Relaxed structures: P63/mmc Mg(0001) on Fm-3m ZrN(100)

6 cells of Mg(0001) on 5 of ZrN(100), with [11-20] along [011]; the film is strained by +3.1% and −0.8% in the plane and −0.5% along its normal. The learned potential PET-MAD placed the film on the substrate, for up to three pairs of terminations. DFT then relaxed up to 6 Å on each side of the interface, with the rest of the substrate held and the rest of the film rigid, and the same atoms of each slab alone.

The interface (Mg30N30Zr30), relaxed in r2SCAN+rVV10:
90
Lattice="3.2387 0 0 0 16.1933 0 0 0 38.4" pbc="T T F"
N 0.004 0.001 6.869
N 0.004 3.24 6.869
N 0.004 6.478 6.869
N 0.004 9.717 6.869
N 0.004 12.956 6.869
Zr 1.621 1.62 7.072
Zr 1.621 4.858 7.072
Zr 1.621 8.097 7.072
Zr 1.621 11.336 7.072
Zr 1.621 14.574 7.072
N 1.621 1.619 9.224
N 1.621 4.857 9.224
N 1.621 8.096 9.224
N 1.621 11.335 9.224
N 1.621 14.573 9.224
Zr 3.238 -0.001 9.257
Zr 3.238 3.238 9.257
Zr 3.238 6.476 9.257
Zr 3.238 9.715 9.257
Zr 3.238 12.954 9.257
N 0 0 11.533
Zr 1.619 1.619 11.533
N 0 3.239 11.533
Zr 1.619 4.858 11.533
N 0 6.477 11.533
Zr 1.619 8.097 11.533
N 0 9.716 11.533
Zr 1.619 11.335 11.533
N 0 12.955 11.533
Zr 1.619 14.574 11.533
Zr 0 0 13.823
N 1.619 1.619 13.823
Zr 0 3.239 13.823
N 1.619 4.858 13.823
Zr 0 6.477 13.823
N 1.619 8.097 13.823
Zr 0 9.716 13.823
N 1.619 11.335 13.823
Zr 0 12.955 13.823
N 1.619 14.574 13.823
Zr 1.62 1.624 16.113
Zr 1.62 4.867 16.092
Zr 1.62 8.097 16.096
Zr 1.62 11.335 16.112
Zr 1.62 14.573 16.113
N 0.001 0.003 16.154
N 0.001 3.248 16.166
N 0.001 6.482 16.173
N 0 9.713 16.158
N 0.001 12.955 16.164
N 1.62 4.873 18.337
N 1.62 8.099 18.326
N 1.621 1.635 18.393
Zr 0.001 3.27 18.395
Zr 0.002 6.49 18.424
Zr 0 9.702 18.395
N 1.62 11.323 18.407
Zr 0.001 12.958 18.412
N 1.62 14.578 18.387
Zr 0.001 16.185 18.396
Mg 1.624 1.465 20.701
Mg 1.619 14.573 20.742
Mg 1.624 11.457 20.796
Mg 1.628 6.354 21.378
Mg 0.009 8.896 21.461
Mg 0.007 3.802 21.552
Mg 0.009 0.008 23.312
Mg 0.012 10.932 23.771
Mg 1.631 13.577 23.772
Mg 1.629 2.684 23.89
Mg 1.63 8.207 23.937
Mg 0.011 5.493 23.959
Mg 1.631 0.908 26.417
Mg 0.011 3.607 26.417
Mg 1.631 6.306 26.417
Mg 0.011 9.005 26.417
Mg 1.631 11.704 26.417
Mg 0.011 14.403 26.417
Mg 0.011 0.059 28.998
Mg 1.631 2.757 28.998
Mg 0.011 5.456 28.998
Mg 1.631 8.155 28.998
Mg 0.011 10.854 28.998
Mg 1.631 13.553 28.998
Mg 1.63 0.908 31.599
Mg 0.011 3.607 31.599
Mg 1.63 6.306 31.599
Mg 0.011 9.005 31.599
Mg 1.63 11.704 31.599
Mg 0.011 14.403 31.599

The strained slab of P63/mmc Mg(0001) alone (Mg30), relaxed in r2SCAN+rVV10:
30
Lattice="3.2387 0 0 0 16.1933 0 0 0 24" pbc="T T F"
Mg 1.637 0.935 6.822
Mg 0.015 3.632 6.821
Mg 1.639 6.332 6.822
Mg 0.018 9.032 6.821
Mg 1.637 11.729 6.822
Mg 0.017 14.429 6.82
Mg 0.017 0.098 9.42
Mg 1.64 2.797 9.42
Mg 0.023 5.495 9.42
Mg 1.637 8.193 9.419
Mg 0.018 10.891 9.42
Mg 1.637 13.592 9.42
Mg 1.639 0.932 11.997
Mg 0.02 3.631 11.997
Mg 1.639 6.33 11.997
Mg 0.02 9.029 11.997
Mg 1.639 11.727 11.997
Mg 0.02 14.426 11.997
Mg 0.02 0.082 14.579
Mg 1.639 2.781 14.579
Mg 0.02 5.48 14.579
Mg 1.639 8.179 14.579
Mg 0.02 10.878 14.579
Mg 1.639 13.577 14.579
Mg 1.639 0.932 17.18
Mg 0.019 3.631 17.18
Mg 1.639 6.33 17.18
Mg 0.019 9.029 17.18
Mg 1.639 11.728 17.18
Mg 0.019 14.427 17.18
